Relaxed structures: amorphous Al0.7Ca0.3O1.35 on GaN

The learned potential PET-MAD made the insulator by melting and quenching. DFT then relaxed each cell, the stacks only partly.

A periodic stack with two interfaces, and hydrogen caps where the channel is cut (Al38Ca16Ga120H18N120O82), relaxed in r2SCAN:
394
Lattice="9.5674 5.5237 0 -9.5674 5.5237 0 0 0 47.9659" pbc="T T T"
Ga -6.328 5.528 0.007
Ga 3.216 5.517 0.048
Ga -1.562 8.321 0.032
Ga -1.567 2.761 0.052
Ga 4.81 2.796 0.059
Ga 1.639 2.779 0.162
N -7.953 4.609 0.566
N -1.575 4.613 0.623
N 4.842 4.624 0.648
N 8.015 4.653 0.619
N -3.169 7.374 0.616
N 3.224 7.39 0.564
N 0.035 1.842 0.666
N -3.156 1.878 0.693
N -4.761 4.588 0.668
N 1.596 4.632 0.68
N -6.333 7.37 0.693
N 0.033 7.379 0.662
Ga -3.189 1.847 2.605
Ga -0.002 1.834 2.606
Ga -4.78 4.596 2.591
Ga -1.592 4.607 2.58
Ga 1.589 4.616 2.612
Ga 4.796 4.608 2.595
Ga 7.979 4.616 2.568
Ga -6.368 7.361 2.623
Ga -3.185 7.365 2.583
Ga 0.008 7.367 2.587
Ga 3.193 7.378 2.554
Ga 1.592 10.127 2.552
N 0 0 3.237
N -4.784 2.762 3.237
N -1.595 2.762 3.237
N 1.595 2.762 3.237
N 4.784 2.762 3.237
N -6.378 5.524 3.237
N -3.189 5.524 3.237
N 0 5.524 3.237
N 3.189 5.524 3.237
N 6.378 5.524 3.237
N -1.595 8.286 3.237
N 1.595 8.286 3.237
Ga 0 0 5.194
Ga -4.784 2.762 5.194
Ga -1.595 2.762 5.194
Ga 1.595 2.762 5.194
Ga 4.784 2.762 5.194
Ga -6.378 5.524 5.194
Ga -3.189 5.524 5.194
Ga 0 5.524 5.194
Ga 3.189 5.524 5.194
Ga 6.378 5.524 5.194
Ga -1.595 8.286 5.194
Ga 1.595 8.286 5.194
N -3.189 1.841 5.835
N 0 1.841 5.835
N 3.189 1.841 5.835
N -7.973 4.603 5.835
N -4.784 4.603 5.835
N -1.595 4.603 5.835
N 1.595 4.603 5.835
N 4.784 4.603 5.835
N 7.973 4.603 5.835
N -3.189 7.365 5.835
N 0 7.365 5.835
N 3.189 7.365 5.835
Ga -3.189 1.841 7.792
Ga 0 1.841 7.792
Ga 3.189 1.841 7.792
Ga -7.973 4.603 7.792
Ga -4.784 4.603 7.792
Ga -1.595 4.603 7.792
Ga 1.595 4.603 7.792
Ga 4.784 4.603 7.792
Ga 7.973 4.603 7.792
Ga -3.189 7.365 7.792
Ga 0 7.365 7.792
Ga 3.189 7.365 7.792
N 0 0 8.432
N -4.784 2.762 8.432
N -1.595 2.762 8.432
N 1.595 2.762 8.432
N 4.784 2.762 8.432
N -6.378 5.524 8.432
N -3.189 5.524 8.432
N 0 5.524 8.432
N 3.189 5.524 8.432
N 6.378 5.524 8.432
N -1.595 8.286 8.432
N 1.595 8.286 8.432
Ga 0 0 10.389
Ga -4.784 2.762 10.389
Ga -1.595 2.762 10.389
Ga 1.595 2.762 10.389
Ga 4.784 2.762 10.389
Ga -6.378 5.524 10.389
Ga -3.189 5.524 10.389
Ga 0 5.524 10.389
Ga 3.189 5.524 10.389
Ga 6.378 5.524 10.389
Ga -1.595 8.286 10.389
Ga 1.595 8.286 10.389
N -3.189 1.841 11.029
N 0 1.841 11.029
N 3.189 1.841 11.029
N -7.973 4.603 11.029
N -4.784 4.603 11.029
N -1.595 4.603 11.029
N 1.595 4.603 11.029
N 4.784 4.603 11.029
N 7.973 4.603 11.029
N -3.189 7.365 11.029
N 0 7.365 11.029
N 3.189 7.365 11.029
H -3.189 1.841 12.049
H 0 1.841 12.049
H 3.189 1.841 12.049
H -7.973 4.603 12.049
H -1.595 4.603 12.049
H 4.784 4.603 12.049
H -3.189 7.365 12.049
H 0 7.365 12.049
H 3.189 7.365 12.049
H -3.189 1.841 16.009
H 0 1.841 16.009
H 3.189 1.841 16.009
H -7.973 4.603 16.009
H -1.595 4.603 16.009
H 4.784 4.603 16.009
H -3.189 7.365 16.009
H 0 7.365 16.009
H 3.189 7.365 16.009
N -3.189 1.841 17.029
N 0 1.841 17.029
N 3.189 1.841 17.029
N -7.973 4.603 17.029
N -4.784 4.603 17.029
N -1.595 4.603 17.029
N 1.595 4.603 17.029
N 4.784 4.603 17.029
N 7.973 4.603 17.029
N -3.189 7.365 17.029
N 0 7.365 17.029
N 3.189 7.365 17.029
Ga 0 0 17.669
Ga -4.784 2.762 17.669
Ga -1.595 2.762 17.669
Ga 1.595 2.762 17.669
Ga 4.784 2.762 17.669
Ga -6.378 5.524 17.669
Ga -3.189 5.524 17.669
Ga 0 5.524 17.669
Ga 3.189 5.524 17.669
Ga 6.378 5.524 17.669
Ga -1.595 8.286 17.669
Ga 1.595 8.286 17.669
N 0 0 19.626
N -4.784 2.762 19.626
N -1.595 2.762 19.626
N 1.595 2.762 19.626
N 4.784 2.762 19.626
N -6.378 5.524 19.626
N -3.189 5.524 19.626
N 0 5.524 19.626
N 3.189 5.524 19.626
N 6.378 5.524 19.626
N -1.595 8.286 19.626
N 1.595 8.286 19.626
Ga -3.189 1.841 20.266
Ga 0 1.841 20.266
Ga 3.189 1.841 20.266
Ga -7.973 4.603 20.266
Ga -4.784 4.603 20.266
Ga -1.595 4.603 20.266
Ga 1.595 4.603 20.266
Ga 4.784 4.603 20.266
Ga 7.973 4.603 20.266
Ga -3.189 7.365 20.266
Ga 0 7.365 20.266
Ga 3.189 7.365 20.266
N -3.189 1.841 22.223
N 0 1.841 22.223
N 3.189 1.841 22.223
N -7.973 4.603 22.223
N -4.784 4.603 22.223
N -1.595 4.603 22.223
N 1.595 4.603 22.223
N 4.784 4.603 22.223
N 7.973 4.603 22.223
N -3.189 7.365 22.223
N 0 7.365 22.223
N 3.189 7.365 22.223
Ga 0 0 22.863
Ga -4.784 2.762 22.863
Ga -1.595 2.762 22.863
Ga 1.595 2.762 22.863
Ga 4.784 2.762 22.863
Ga -6.378 5.524 22.863
Ga -3.189 5.524 22.863
Ga 0 5.524 22.863
Ga 3.189 5.524 22.863
Ga 6.378 5.524 22.863
Ga -1.595 8.286 22.863
Ga 1.595 8.286 22.863
N 0 0 24.82
N -4.784 2.762 24.82
N -1.595 2.762 24.82
N 1.595 2.762 24.82
N 4.784 2.762 24.82
N -6.378 5.524 24.82
N -3.189 5.524 24.82
N 0 5.524 24.82
N 3.189 5.524 24.82
N 6.378 5.524 24.82
N -1.595 8.286 24.82
N 1.595 8.286 24.82
Ga -0.008 1.847 25.43
Ga 3.179 1.835 25.441
Ga -7.966 4.598 25.444
Ga -4.783 4.602 25.454
Ga -1.592 4.599 25.482
Ga 1.587 4.608 25.462
Ga 4.775 4.61 25.452
Ga 7.952 4.598 25.475
Ga -3.175 7.37 25.456
Ga 0.001 7.364 25.486
Ga 3.18 7.358 25.487
Ga 6.373 7.36 25.491
N -0.037 1.831 27.355
N -4.8 4.592 27.388
N -1.608 4.572 27.443
N 1.54 4.583 27.4
N 4.714 4.586 27.389
N 7.906 4.607 27.442
N -6.42 7.337 27.398
N -3.159 7.385 27.397
N 0 7.362 27.442
N 1.596 10.114 27.391
N 3.144 7.319 27.473
N 6.33 7.335 27.461
Ga 9.54 5.518 27.905
Ga -4.798 8.259 27.917
Ga 1.548 2.74 27.987
Ga -6.386 5.51 28.032
Ga -3.192 5.517 28.02
Ga -1.625 2.727 28.078
Ga -0.036 5.522 28.123
Ga 3.115 5.465 28.083
Ga 6.283 5.487 28.132
Ga -1.575 8.298 28.132
Ga 1.577 8.285 28.09
Ga 4.743 8.28 28.065
O 1.219 2.75 29.837
O -9.472 5.557 29.765
O -3.263 5.798 29.807
O -4.919 8.175 29.775
O -1.554 2.371 29.89
O 2.942 4.979 29.945
O 5.774 5.355 29.926
O -6.097 5.473 29.939
O -1.148 8.436 29.939
O 4.54 8.358 29.89
O 0.073 5.485 29.953
O 1.673 8.753 29.959
Al -0.05 1.654 30.488
Al 4.505 4.276 30.54
Al -4.727 6.518 30.478
Al -6.297 3.797 30.626
Al 1.304 4.402 30.604
Al 0.118 9.492 30.561
Ca 6.171 7.335 31.073
Ca -1.813 6.673 31.335
O -4.211 6.76 32.07
O -0.17 1.383 32.162
O 4.383 3.984 32.235
O 1.05 4.124 32.27
O 3.284 9.114 32.327
O 0.138 9.762 32.283
O -2.407 8.527 32.761
Al -4.105 8.271 32.958
O -3.06 2.517 33.104
Ca -0.848 3.157 33.322
Ca 2.199 7.204 33.302
Al -0.883 8.867 33.403
Al 0.351 0.323 33.496
O -0.092 7.301 33.611
O -7.502 5.892 33.729
Ca 2.589 3.273 33.767
Al -6.434 4.51 33.872
O -1.72 5.04 34.424
O -4.859 8.106 34.493
O -4.972 5.259 34.597
O 1.51 5.245 34.665
Al -0.235 5.937 34.728
Al 6.149 7.485 34.665
O -0.615 10.003 34.723
O -0.363 1.464 34.803
O 2.588 8.654 34.854
Al -3.316 4.825 35.224
O 6.487 5.931 35.179
Al -5.081 6.796 35.594
Al 8.14 5.825 35.673
O -3.641 3.203 35.816
Ca 0.648 8.687 36.178
Al 1.673 5.624 36.416
O 0.115 6.458 36.356
O 3.091 1.87 36.466
O -3.628 6.088 36.482
O 3.031 6.462 37.033
O 1.477 4.083 37.305
O -7.768 4.605 37.32
Ca 3.916 8.701 37.254
O 8.385 5.973 37.398
Ca 1.039 1.107 37.462
Al 3.016 3.134 37.68
O -1.671 4.352 37.695
O 4.425 4.063 37.955
Al -2.988 5.464 38.072
Al -0.047 4.345 38.334
Al 4.044 5.747 38.304
O -0.106 8.518 38.407
Ca -2.319 2.298 38.609
O 5.262 6.95 38.648
O -4.264 4.467 38.755
Al 1.366 9.45 38.887
O -2.487 6.894 38.987
O 2.638 2.215 39.129
O 0.001 2.832 39.234
Ca 8.046 4.729 39.304
O 0.218 5.751 39.274
O 2.91 8.81 39.291
Al -0.779 7.183 39.364
Ca -4.603 7.565 39.819
O 0.582 10.619 39.932
O 3.504 5.724 39.988
Al -5.376 4.2 40.221
Al 1.389 2.615 40.305
Al 4.989 6.603 40.55
O 6.791 6.128 40.643
O -4.898 5.734 41.013
Ca 1.564 6.239 41.039
O -0.423 7.764 40.981
O 4.722 8.258 41.211
O 1.957 3.848 41.528
O 1.06 1.497 41.592
O -6.88 4.355 41.613
Al -8.394 5.247 41.609
O 4.436 2.638 41.874
Al 3.691 4.17 42.23
O 4.863 5.473 42.167
Al 6.647 5.503 42.335
Al 3.428 8.517 42.431
Al -5.361 6.505 42.534
Al -0.714 8.509 42.53
O -2.21 9.446 42.588
O 2.538 7.092 42.805
O 0.355 9.926 42.947
Al 1.686 2.544 42.982
O -6.895 6.651 43.475
O 7.063 6.421 43.745
O 2.922 3.804 43.814
O -0.523 7.286 43.802
O -4.394 5.968 43.93
O 0.272 2.822 43.974
O -5.757 3.594 44.032
O -2.885 3.476 44.18
Ca -1.133 4.717 44.346
Ca -7.633 4.79 44.666
Al -4.292 4.222 44.832
Ca 7.934 4.669 44.829
Ca 3.256 7.041 44.902
Al -2.838 1.941 45.163
Al 0.213 2.076 45.533
Al 3.085 3.658 45.526
Al -4.767 6.589 45.52
Al -0.109 7.401 45.486
O 0.209 0.342 45.989
O 1.458 8.17 45.998
O -4.394 2.738 46.072
O 4.537 2.709 46.098
O -3.454 5.524 46.136
O -0.111 5.749 46.116
O -1.355 2.649 46.156
O 3.22 5.235 46.215
O -6.09 5.591 46.154
O 6.58 5.902 46.162
O -1.367 8.401 46.196
O 1.681 2.802 46.258
Ga 0.035 0.033 47.873
Ga -4.704 2.775 47.917
Ga 0.013 5.545 47.934
Ga 6.419 5.592 47.927
Ga 1.598 8.283 47.884
Ga -3.177 5.507 47.96
